Relaxed surfaces of PbAs2Te4 (P21/m)

Miller indices refer to the conventional cell with roughly a = 14.6 Å, b = 4.2 Å, c = 7.3 Å, beta = 100.0°. A slab's termination, or an adsorbate's site, needn't be the most stable one. Unless it was free, the lattice is the bulk crystal's, which may come from another functional.

A (001) slab (8 As, 4 Pb and 16 Te atoms), relaxed in r2SCAN+rVV10:
28
Lattice="4.1529 0 0 0 14.3536 0 0 0 28.7945" pbc="T T F"
Te 1.038 11.102 7.327
As 3.115 12.652 8.259
Te 1.038 0.772 8.619
Te 3.115 8.121 9.11
Pb 3.115 2.763 9.645
As 1.038 9.813 9.962
Te 3.115 11.791 10.761
Te 1.038 5.247 10.871
Pb 1.038 14.254 11.59
As 3.115 7.184 11.708
Te 3.115 1.971 12.583
Te 1.038 8.884 12.596
As 1.038 4.238 13.316
Te 3.115 5.794 14.326
Te 1.038 12.558 14.469
As 3.115 14.114 15.479
Te 1.038 2.027 16.212
Te 3.115 9.468 16.199
As 1.038 11.168 17.086
Pb 3.115 4.098 17.205
Te 3.115 13.105 17.923
Te 1.038 6.561 18.033
As 3.115 8.54 18.833
Pb 1.038 1.235 19.149
Te 1.038 10.231 19.685
Te 3.115 3.226 20.176
As 1.038 5.7 20.536
Te 3.115 7.25 21.468

A (10-2) slab (12 As, 6 Pb and 24 Te atoms), relaxed in r2SCAN+rVV10 with the first 21 atoms held:
42
Lattice="4.1529 0 0 0 28.3518 0 0 0 28.5235" pbc="T T F"
As 3.115 4.792 11.639
Te 3.115 9.484 11.969
Te 1.038 23.652 12.22
As 1.038 1.513 12.498
Pb 3.115 14.882 12.466
Te 1.038 6.201 12.947
Te 3.115 20.248 13.113
Pb 1.038 11.567 13.594
As 3.115 24.936 13.562
Te 3.115 2.797 13.841
Te 1.038 16.965 14.091
As 1.038 21.657 14.421
Te 1.038 27.047 14.683
Te 3.115 13.261 15.114
As 3.115 18.651 15.376
Te 3.115 23.343 15.706
Te 1.038 9.159 15.956
Pb 3.115 0.389 16.203
As 1.038 15.372 16.235
Te 1.038 20.06 16.683
Te 3.115 5.755 16.85
Te 1.038 27.636 7.07
Pb 3.115 0.935 8.459
Te 1.038 9.781 8.492
Te 3.115 6.383 9.393
Pb 1.038 26.076 9.649
As 3.115 11.025 9.826
Te 1.038 3.071 10.391
As 1.038 7.811 10.653
Te 1.038 13.206 10.95
Te 3.115 27.665 11.146
As 3.115 10.285 17.342
Pb 1.038 25.492 17.315
Te 3.115 16.618 17.558
Te 1.038 2.508 17.768
As 1.038 7.155 18.23
Te 3.115 27.128 18.857
As 3.115 4.139 19.114
Te 3.115 8.838 19.464
As 1.038 0.958 19.923
Te 1.038 5.538 20.405
Te 3.115 2.17 21.277

A (10-1) slab (8 As, 4 Pb and 16 Te atoms), relaxed in r2SCAN+rVV10 with the first 10 atoms held:
28
Lattice="4.1529 0 0 0 14.9669 0 0 0 28.7843" pbc="T T F"
As 1.038 5.338 12.689
As 3.115 8.728 12.675
As 3.115 2.189 12.863
As 1.038 13.767 12.876
Te 1.038 10.492 14.288
Te 3.115 6.65 14.354
Te 1.038 3.227 14.481
Te 3.115 14.674 14.496
Pb 3.115 11.753 16.182
Pb 1.038 8.262 16.447
Te 1.038 12.984 7.055
Pb 3.115 14.226 8.82
Pb 1.038 10.828 9.165
Te 3.115 11.986 11.014
Te 3.115 4.286 11.088
Te 1.038 7.834 11.062
Te 1.038 0.845 11.23
Te 1.038 5.245 18.046
Te 3.115 1.884 18.103
Te 1.038 13.445 18.191
Te 3.115 9.509 18.334
As 3.115 6.069 19.639
As 1.038 2.856 19.81
As 1.038 11.404 19.893
As 3.115 14.697 19.896
Te 3.115 4.189 21.394
Te 1.038 0.733 21.51
Te 3.115 12.243 21.5
